Relaxed structures: I4/mmm Ca2ZnN2(001) on Fd-3m Y2Ti2O7(100)

4 cells of Ca2ZnN2(001) on 1 of Y2Ti2O7(100), with [100] along [011]; the film is strained by +0.0% and +0.0% in the plane and +0.0% along its normal. The learned potential PET-MAD placed the film on the substrate, for up to three pairs of terminations. DFT then relaxed up to 6 Å on each side of the interface, with the rest of the substrate held and the rest of the film rigid, and the same atoms of each slab alone.

The interface (32 Ca, 32 N, 56 O, 16 Ti, 16 Y and 16 Zn atoms), relaxed in r2SCAN+rVV10:
168
Lattice="7.1271 0 0 0 7.1271 0 0 0 60.48" pbc="T T F"
O 1.925 5.839 7.423
Y 2.168 3.989 8.676
Ti 1.789 7.102 8.678
O 2.769 1.557 9.162
O 0.155 0.417 9.288
O 0.303 3.689 9.585
O 4.84 6.044 9.725
O 2.008 5.826 9.955
O 3.584 3.689 10.314
Y 6.817 5.609 10.559
Ti 3.458 1.916 10.946
Y 7.096 2.03 10.955
Ti 3.726 5.542 10.997
O 3.562 0.151 11.861
O 5.071 2.2 11.935
O 2.003 2.161 11.983
O 7.112 0.076 12.111
O 5.132 5.122 12.182
O 2.234 5.06 12.331
O 7.118 3.546 12.746
Ti 1.793 3.687 13.433
Y 1.768 7.095 13.393
Y 5.387 0.023 13.451
Ti 5.38 3.6 13.458
O 3.564 3.564 14.237
O 3.564 0 14.691
O 1.461 2.103 14.691
O 5.666 2.103 14.691
O 1.461 5.024 14.691
O 5.666 5.024 14.691
O 0 0 15.144
Ti 0 1.782 15.95
Y 3.564 1.782 15.95
Ti 0 5.345 15.95
Y 3.564 5.345 15.95
O 0 3.564 16.757
O 1.461 1.461 17.21
O 5.666 1.461 17.21
O 3.564 3.564 17.21
O 1.461 5.666 17.21
O 5.666 5.666 17.21
O 3.564 0 17.664
Ti 1.782 0 18.47
Ti 5.345 0 18.47
Y 1.782 3.564 18.47
Y 5.345 3.564 18.47
O 0 0 19.276
O 2.103 1.461 19.73
O 5.024 1.461 19.73
O 0 3.564 19.73
O 2.103 5.666 19.73
O 5.024 5.666 19.73
O 3.564 3.564 20.184
Y 0 1.782 20.99
Ti 3.564 1.782 20.99
Y 0 5.345 20.99
Ti 3.564 5.345 20.99
O 3.564 0 21.796
O 0 0 22.25
O 2.103 2.103 22.25
O 5.024 2.103 22.25
O 2.103 5.024 22.25
O 5.024 5.024 22.25
O 0 3.564 22.704
Y 1.877 7.093 23.369
Ti 1.769 3.497 23.503
Ti 5.355 3.492 23.476
Y 5.465 0.095 23.736
O 3.574 3.561 24.275
O 3.508 7.084 24.743
O 1.434 2.163 24.756
O 5.715 2.156 24.756
O 1.602 5.002 24.941
O 5.661 5.078 24.892
O 0.284 7.108 24.998
Y 3.361 1.836 25.911
Ti 0.074 5.408 25.874
Y 3.639 5.239 25.953
Ti 0.062 1.645 26.193
O 5.483 0.275 26.417
O 0.042 3.582 26.503
O 1.547 1.249 27.201
O 3.843 3.406 27.237
O 0.008 5.766 27.851
O 6.206 1.77 28.144
Y 5.724 3.861 28.123
O 4.33 5.84 28.109
Ti 5.768 7.026 28.23
Ca 0.854 1.821 29.615
Ca 4.038 1.944 30.054
Ca 0.717 5.46 30.085
N 5.872 0.018 30.201
Ca 3.937 5.488 30.276
N 2.317 3.642 30.418
N 5.846 3.76 30.353
N 2.339 0.154 30.486
Zn 5.931 0.142 32.051
Zn 2.278 3.61 32.222
Zn 5.929 3.671 32.164
Zn 2.298 0.186 32.277
N 5.902 0.12 33.868
N 2.333 3.674 34.038
N 5.905 3.674 33.984
N 2.332 0.119 34.084
Ca 0.552 1.902 34.212
Ca 4.114 1.903 34.212
Ca 0.563 5.457 34.21
Ca 4.107 5.456 34.206
Ca 2.337 0.115 36.388
Ca 5.901 0.115 36.388
Ca 2.337 3.678 36.388
Ca 5.901 3.678 36.388
N 0.555 1.896 36.601
N 4.119 1.896 36.601
N 0.555 5.46 36.601
N 4.119 5.46 36.601
Zn 0.555 1.896 38.427
Zn 4.119 1.896 38.427
Zn 0.555 5.46 38.427
Zn 4.119 5.46 38.427
N 0.555 1.896 40.254
N 4.119 1.896 40.254
N 0.555 5.46 40.254
N 4.119 5.46 40.254
Ca 2.337 0.115 40.467
Ca 5.901 0.115 40.467
Ca 2.337 3.678 40.467
Ca 5.901 3.678 40.467
Ca 0.555 1.896 42.654
Ca 4.119 1.896 42.654
Ca 0.555 5.46 42.654
Ca 4.119 5.46 42.654
N 2.337 0.115 42.867
N 5.901 0.115 42.867
N 2.337 3.678 42.867
N 5.901 3.678 42.867
Zn 2.337 0.115 44.693
Zn 5.901 0.115 44.693
Zn 2.337 3.678 44.693
Zn 5.901 3.678 44.693
N 2.337 0.115 46.52
N 5.901 0.115 46.52
N 2.337 3.678 46.52
N 5.901 3.678 46.52
Ca 0.555 1.896 46.733
Ca 4.119 1.896 46.733
Ca 0.555 5.46 46.733
Ca 4.119 5.46 46.733
Ca 2.337 0.114 48.899
Ca 5.901 0.114 48.899
Ca 2.337 3.677 48.899
Ca 5.901 3.677 48.899
N 0.557 1.894 49.102
N 4.121 1.894 49.102
N 0.557 5.458 49.102
N 4.121 5.458 49.102
Zn 0.556 1.898 50.922
Zn 4.12 1.898 50.922
Zn 0.556 5.462 50.922
Zn 4.12 5.462 50.922
N 0.553 1.899 52.748
N 4.117 1.899 52.748
N 0.553 5.462 52.748
N 4.117 5.462 52.748
Ca 2.338 0.116 52.99
Ca 5.902 0.116 52.99
Ca 2.338 3.68 52.99
Ca 5.902 3.68 52.99

The strained slab of I4/mmm Ca2ZnN2(001) alone (32 Ca, 32 N and 16 Zn atoms), relaxed in r2SCAN+rVV10:
80
Lattice="7.1271 0 0 0 7.1271 0 0 0 36" pbc="T T F"
Ca 0.611 1.839 6.585
Ca 4.174 1.839 6.585
Ca 0.61 5.403 6.585
Ca 4.174 5.403 6.585
N 2.391 0.059 6.796
N 5.954 0.059 6.797
N 2.391 3.622 6.797
N 5.955 3.623 6.796
Zn 2.394 0.055 8.622
Zn 5.958 0.055 8.622
Zn 2.394 3.619 8.622
Zn 5.958 3.619 8.622
N 2.397 0.051 10.442
N 5.96 0.051 10.443
N 2.397 3.615 10.443
N 5.96 3.615 10.442
Ca 0.615 1.834 10.658
Ca 4.178 1.834 10.658
Ca 0.615 5.397 10.658
Ca 4.178 5.397 10.658
Ca 2.397 0.051 12.829
Ca 5.96 0.051 12.829
Ca 2.397 3.615 12.829
Ca 5.96 3.615 12.829
N 0.615 1.833 13.041
N 4.179 1.833 13.041
N 0.615 5.397 13.041
N 4.179 5.397 13.041
Zn 0.615 1.833 14.868
Zn 4.179 1.833 14.868
Zn 0.615 5.397 14.868
Zn 4.179 5.397 14.868
N 0.615 1.833 16.695
N 4.179 1.833 16.695
N 0.615 5.397 16.695
N 4.179 5.397 16.695
Ca 2.397 0.051 16.907
Ca 5.96 0.051 16.907
Ca 2.397 3.615 16.907
Ca 5.96 3.615 16.907
Ca 0.615 1.833 19.095
Ca 4.179 1.833 19.095
Ca 0.615 5.397 19.095
Ca 4.179 5.397 19.095
N 2.397 0.051 19.307
N 5.96 0.051 19.307
N 2.397 3.615 19.307
N 5.96 3.615 19.307
Zn 2.397 0.051 21.134
Zn 5.96 0.051 21.134
Zn 2.397 3.615 21.134
Zn 5.96 3.615 21.134
N 2.397 0.051 22.961
N 5.96 0.051 22.961
N 2.397 3.615 22.961
N 5.96 3.615 22.961
Ca 0.615 1.833 23.173
Ca 4.179 1.833 23.173
Ca 0.615 5.397 23.173
Ca 4.179 5.397 23.173
Ca 2.397 0.051 25.34
Ca 5.961 0.051 25.34
Ca 2.397 3.614 25.34
Ca 5.961 3.614 25.34
N 0.618 1.831 25.543
N 4.181 1.831 25.543
N 0.618 5.395 25.543
N 4.181 5.395 25.543
Zn 0.617 1.835 27.362
Zn 4.18 1.835 27.362
Zn 0.617 5.399 27.362
Zn 4.18 5.399 27.362
N 0.613 1.836 29.189
N 4.177 1.836 29.189
N 0.613 5.399 29.189
N 4.177 5.399 29.189
Ca 2.398 0.053 29.431
Ca 5.962 0.053 29.431
Ca 2.398 3.616 29.431
Ca 5.962 3.616 29.431

The interface (32 Ca, 32 N, 56 O, 16 Ti, 16 Y and 16 Zn atoms), relaxed in r2SCAN+rVV10:
168
Lattice="7.1271 0 0 0 7.1271 0 0 0 60.48" pbc="T T F"
O 1.437 1.555 6.601
O 1.432 5.567 6.605
Y 1.88 3.56 7.527
Ti 1.342 7.125 7.516
O 6.942 0.001 8.648
O 2.249 1.294 8.931
O 0.252 3.563 8.856
O 2.248 5.834 8.933
O 3.549 3.562 9.346
Y 0.084 1.777 10.031
Y 0.085 5.354 10.029
Ti 3.37 1.833 10.207
Ti 3.372 5.287 10.205
O 3.602 0 10.98
O 5.123 2.097 11.165
O 5.124 5.031 11.165
O 0.037 -0.001 11.396
O 2.043 2.11 11.401
O 2.044 5.018 11.401
O 0.022 3.562 11.923
Y 5.338 0.001 12.537
Ti 5.426 3.565 12.512
Y 1.76 0 12.645
Ti 1.798 3.564 12.752
O 3.564 3.564 13.416
O 3.564 0 13.87
O 1.461 2.103 13.87
O 5.666 2.103 13.87
O 1.461 5.024 13.87
O 5.666 5.024 13.87
O 0 0 14.324
Ti 0 1.782 15.13
Y 3.564 1.782 15.13
Ti 0 5.345 15.13
Y 3.564 5.345 15.13
O 0 3.564 15.936
O 1.461 1.461 16.39
O 5.666 1.461 16.39
O 3.564 3.564 16.39
O 1.461 5.666 16.39
O 5.666 5.666 16.39
O 3.564 0 16.844
Ti 1.782 0 17.65
Ti 5.345 0 17.65
Y 1.782 3.564 17.65
Y 5.345 3.564 17.65
O 0 0 18.456
O 2.103 1.461 18.91
O 5.024 1.461 18.91
O 0 3.564 18.91
O 2.103 5.666 18.91
O 5.024 5.666 18.91
O 3.564 3.564 19.364
Y 0 1.782 20.17
Ti 3.564 1.782 20.17
Y 0 5.345 20.17
Ti 3.564 5.345 20.17
O 3.564 0 20.976
O 0 0 21.43
O 2.103 2.103 21.43
O 5.024 2.103 21.43
O 2.103 5.024 21.43
O 5.024 5.024 21.43
O 0 3.564 21.884
Y 5.311 0 22.621
Ti 5.34 3.564 22.553
Ti 1.845 3.564 22.727
Y 1.774 0 22.763
O 3.584 3.564 23.431
O 3.612 0.001 23.894
O 5.617 2.102 23.913
O 5.617 5.027 23.912
O 1.566 2.067 24.14
O 1.566 5.062 24.14
O 0.029 0.001 24.327
Ti 6.965 1.827 25.084
Ti 6.964 5.302 25.083
Y 3.654 1.816 25.199
Y 3.654 5.314 25.199
O 7.116 3.565 25.953
O 5.862 1.302 26.416
O 3.853 3.565 26.431
O 5.86 5.827 26.415
O 3.384 0.002 26.61
Ti 4.876 0.002 27.685
Y 5.506 3.566 27.744
O 4.853 1.562 28.663
O 4.854 5.57 28.663
Ca 4.682 1.736 30.896
Ca 1.153 1.769 30.915
Ca 1.152 5.366 30.914
Ca 4.682 5.398 30.896
N 6.486 3.567 31.017
N 2.874 0.004 31.23
N 2.874 3.567 31.225
N 6.534 0.004 31.263
Zn 6.484 3.568 32.87
Zn 2.895 0.004 33.033
Zn 2.909 3.568 33.028
Zn 6.514 0.004 33.058
N 6.486 3.568 34.713
N 2.923 0.005 34.853
N 6.485 0.005 34.878
N 2.926 3.568 34.854
Ca 1.141 1.789 35.023
Ca 4.705 1.786 35.017
Ca 1.141 5.348 35.023
Ca 4.705 5.35 35.017
Ca 2.923 0.005 37.208
Ca 6.487 0.005 37.208
Ca 2.923 3.568 37.208
Ca 6.487 3.568 37.208
N 1.141 1.786 37.421
N 4.705 1.786 37.421
N 1.141 5.35 37.421
N 4.705 5.35 37.421
Zn 1.141 1.786 39.247
Zn 4.705 1.786 39.247
Zn 1.141 5.35 39.247
Zn 4.705 5.35 39.247
N 1.141 1.786 41.074
N 4.705 1.786 41.074
N 1.141 5.35 41.074
N 4.705 5.35 41.074
Ca 2.923 0.005 41.287
Ca 6.487 0.005 41.287
Ca 2.923 3.568 41.287
Ca 6.487 3.568 41.287
Ca 1.141 1.786 43.474
Ca 4.705 1.786 43.474
Ca 1.141 5.35 43.474
Ca 4.705 5.35 43.474
N 2.923 0.005 43.687
N 6.487 0.005 43.687
N 2.923 3.568 43.687
N 6.487 3.568 43.687
Zn 2.923 0.005 45.513
Zn 6.487 0.005 45.513
Zn 2.923 3.568 45.513
Zn 6.487 3.568 45.513
N 2.923 0.005 47.34
N 6.487 0.005 47.34
N 2.923 3.568 47.34
N 6.487 3.568 47.34
Ca 1.141 1.786 47.553
Ca 4.705 1.786 47.553
Ca 1.141 5.35 47.553
Ca 4.705 5.35 47.553
Ca 2.923 0.004 49.719
Ca 6.487 0.004 49.719
Ca 2.923 3.567 49.719
Ca 6.487 3.567 49.719
N 1.143 1.784 49.922
N 4.707 1.784 49.922
N 1.143 5.348 49.922
N 4.707 5.348 49.922
Zn 1.143 1.788 51.741
Zn 4.706 1.788 51.741
Zn 1.143 5.352 51.741
Zn 4.706 5.352 51.741
N 1.139 1.789 53.568
N 4.703 1.789 53.568
N 1.139 5.352 53.568
N 4.703 5.352 53.568
Ca 2.924 0.006 53.81
Ca 6.488 0.006 53.81
Ca 2.924 3.57 53.81
Ca 6.488 3.57 53.81
